Relaxed surfaces of CaPb3Se4 (Pm-3m)

Miller indices refer to the conventional cell with roughly a = 6.1 Å. A slab's termination, or an adsorbate's site, needn't be the most stable one. Unless it was free, the lattice is the bulk crystal's, which may come from another functional.

A (310) slab (6 Ca, 18 Pb and 24 Se atoms), relaxed in r2SCAN+rVV10 with the first 20 atoms held:
48
Lattice="6.0928 0 0 0 19.2672 0 0 0 26.5803" pbc="T T F"
Se 0 8.67 11.363
Pb 3.046 8.67 11.363
Se 0 18.304 11.363
Pb 3.046 18.304 11.363
Pb 0 5.78 12.327
Se 3.046 5.78 12.327
Ca 0 15.414 12.327
Se 3.046 15.414 12.327
Se 0 2.89 13.29
Pb 3.046 2.89 13.29
Se 0 12.524 13.29
Pb 3.046 12.524 13.29
Pb 0 0 14.254
Se 3.046 0 14.254
Ca 0 9.634 14.254
Se 3.046 9.634 14.254
Se 0 6.744 15.217
Pb 3.046 6.744 15.217
Se 0 16.377 15.217
Pb 3.046 16.377 15.217
Pb 3.046 0.892 7.705
Se 0 0.976 7.691
Se 3.046 7.73 8.546
Se 3.046 17.456 8.512
Pb 0 17.56 8.541
Ca 0 7.536 8.798
Se 0 4.828 9.529
Pb 3.046 5.001 9.522
Se 0 14.5 9.611
Pb 3.046 14.473 9.611
Ca 0 1.937 10.377
Se 3.046 1.886 10.374
Se 3.046 11.633 10.538
Pb 0 11.794 10.532
Ca 0 3.778 15.992
Se 3.046 3.854 16.119
Se 3.046 13.61 16.387
Pb 0 13.613 16.51
Pb 3.046 1.023 16.954
Se 0 10.442 17.039
Se 0 1.046 17.073
Pb 3.046 10.367 17.066
Pb 0 7.803 17.915
Ca 0 17.434 17.886
Se 3.046 7.67 17.968
Se 3.046 17.424 18.065
Se 0 14.822 19.047
Pb 3.046 14.752 18.984

A (210) slab (4 Ca, 12 Pb and 16 Se atoms), relaxed in r2SCAN+rVV10 with the first 16 atoms held:
32
Lattice="6.0928 0 0 0 13.624 0 0 0 27.2816" pbc="T T F"
Se 0 5.45 11.597
Pb 3.046 5.45 11.597
Pb 0 12.262 11.597
Se 3.046 12.262 11.597
Ca 0 2.725 12.96
Se 3.046 2.725 12.96
Se 0 9.537 12.96
Pb 3.046 9.537 12.96
Se 0 0 14.322
Pb 3.046 0 14.322
Pb 0 6.812 14.322
Se 3.046 6.812 14.322
Se 0 4.087 15.684
Pb 3.046 4.087 15.684
Ca 0 10.899 15.684
Se 3.046 10.899 15.684
Se 3.046 13.549 7.561
Ca 0 13.404 7.914
Se 0 10.78 8.962
Pb 3.046 10.896 9
Pb 3.046 1.201 10.136
Se 0 1.319 10.257
Se 3.046 8.155 10.304
Ca 0 8.171 10.463
Pb 0 1.405 16.867
Se 3.046 1.358 16.893
Se 0 8.336 17.056
Pb 3.046 8.359 17.19
Se 0 12.207 18.285
Pb 3.046 12.202 18.333
Pb 0 9.684 19.531
Se 3.046 9.634 19.684
